Relaxed point defects in BiTe4Ag3 (P-1)

Each is one defect in a periodic cell, named by the atoms that it adds and removes. Nearby atoms may have rearranged, and its site needn't be the most stable one. Unless it was free, the lattice is the bulk crystal's, which may come from another functional.

One Ag vacancy (Ag17Bi6Te24), relaxed in r2SCAN+rVV10:
47
Lattice="6.9685 -8.9723 -0.2082 -1.8389 -9.3969 7.304 -12.6297 0.3335 -5.8163" pbc="T T T"
Te -8.484 -5.825 -4.756
Te -4.58 -8.61 -4.075
Te -11.684 -4.124 -3.715
Ag -7.167 -3.346 -3.474
Ag -7.217 -7.854 -3.285
Ag -9.943 -2.106 -2.547
Ag -10.017 -6.614 -2.346
Ag -5.552 -0.822 -2.164
Ag -5.704 -5.306 -1.987
Ag -5.747 -9.836 -1.801
Te -1.17 -4.53 -1.771
Te -1.242 -9.041 -1.59
Ag -12.784 -5.388 -1.439
Te -8.322 -4.562 -1.175
Te 2.734 -7.315 -1.09
Te -8.385 -9.08 -1
Te -4.331 -2.859 -0.685
Te -4.452 -7.324 -0.561
Te -4.521 -11.867 -0.32
Te -11.555 -7.384 0.098
Bi -0.044 -2.251 0.089
Bi -0.182 -6.699 0.197
Bi -0.229 -11.197 0.414
Bi -7.279 -6.782 0.833
Bi -7.36 -11.34 1.044
Te 4.069 -10.638 1.22
Bi -7.407 -15.838 1.261
Te -3.002 -6.181 1.568
Te -3.068 -10.67 1.778
Te -3.136 -15.213 2.019
Te 0.856 -8.931 2.272
Te -10.226 -10.706 2.351
Te 0.796 -13.457 2.458
Ag 5.277 -12.67 2.728
Te -6.235 -9.003 2.841
Te -6.346 -13.496 3.048
Ag -1.773 -8.177 3.105
Ag -1.842 -12.701 3.259
Ag -1.885 -17.231 3.445
Ag 2.52 -11.435 3.637
Ag 2.429 -15.923 3.804
Ag -4.614 -11.459 4.213
Ag -0.236 -10.201 4.546
Ag -0.372 -14.683 4.743
Te 4.185 -13.939 5.003
Te -2.874 -9.441 5.382
Te 0.972 -12.232 6.054
